Relaxed crystal structures

Zr5Ge3C (P63/mcm), relaxed in PBE:
{"group": "P6_3/mcm", "cell": {"a": 8.056, "c": 5.727}, "sites": [["Zr", "4d", "1/3", "2/3", 0], ["Zr", "6g", 0.2292, 0, 0.25], ["Ge", "6g", 0.5969, 0, 0.25], ["C", "2b", 0, 0, 0]]}

Nb2GeC (P63/mmc), relaxed in PBE:
{"group": "P6_3/mmc", "cell": {"a": 3.248, "c": 12.67}, "sites": [["Nb", "4f", "1/3", "2/3", 0.0921], ["Ge", "2d", "1/3", "2/3", 0.75], ["C", "2a", 0, 0, 0]]}

Ta2GeC (P63/mmc), relaxed in PBE:
{"group": "P6_3/mmc", "cell": {"a": 3.253, "c": 12.519}, "sites": [["Ta", "4f", "1/3", "2/3", 0.0927], ["Ge", "2d", "1/3", "2/3", 0.75], ["C", "2a", 0, 0, 0]]}

Ti5Ge2C3 (R-3m), relaxed in PBE:
{"group": "R-3m", "cell": {"a": 3.093, "c": 46.376}, "sites": [["Ti", "6c", 0, 0, 0.3086], ["Ti", "6c", 0, 0, 0.2178], ["Ti", "3b", 0, 0, 0.5], ["Ge", "6c", 0, 0, 0.4035], ["C", "3a", 0, 0, 0], ["C", "6c", 0, 0, 0.139]]}

Ta5Ge2C3 (R-3m), relaxed in PBE:
{"group": "R-3m", "cell": {"a": 3.191, "c": 46.53}, "sites": [["Ta", "6c", 0, 0, 0.3079], ["Ta", "6c", 0, 0, 0.2202], ["Ta", "3b", 0, 0, 0.5], ["Ge", "6c", 0, 0, 0.4025], ["C", "3a", 0, 0, 0], ["C", "6c", 0, 0, 0.1387]]}

Ta2WGeC (Cmcm), relaxed in PBE:
{"group": "Cmcm", "cell": {"a": 3.181, "b": 11.33, "c": 8.076}, "sites": [["W", "4c", 0, 0.9514, 0.25], ["Ta", "8f", 0, 0.6274, 0.0544], ["Ge", "4c", 0, 0.2665, 0.25], ["C", "4a", 0, 0, 0]]}

Ta3GeC (I4/mcm), relaxed in PBE:
{"group": "I4/mcm", "cell": {"a": 5.795, "c": 9.174}, "sites": [["Ta", "4a", 0, 0, 0.25], ["Ta", "8h", 0.1749, 0.6749, 0], ["Ge", "4b", 0, 0.5, 0.25], ["C", "4c", 0, 0, 0]]}

Ta3GeC (Pnma), no spin, relaxed in PBE:
{"group": "Pnma", "cell": {"a": 6.318, "b": 8.325, "c": 5.644}, "sites": [["Ge", "4c", 0.1117, 0.25, 0.9449], ["C", "4b", 0, 0, 0.5], ["Ta", "4c", 0.4924, 0.25, 0.1169], ["Ta", "8d", 0.3138, 0.0483, 0.6604]]}
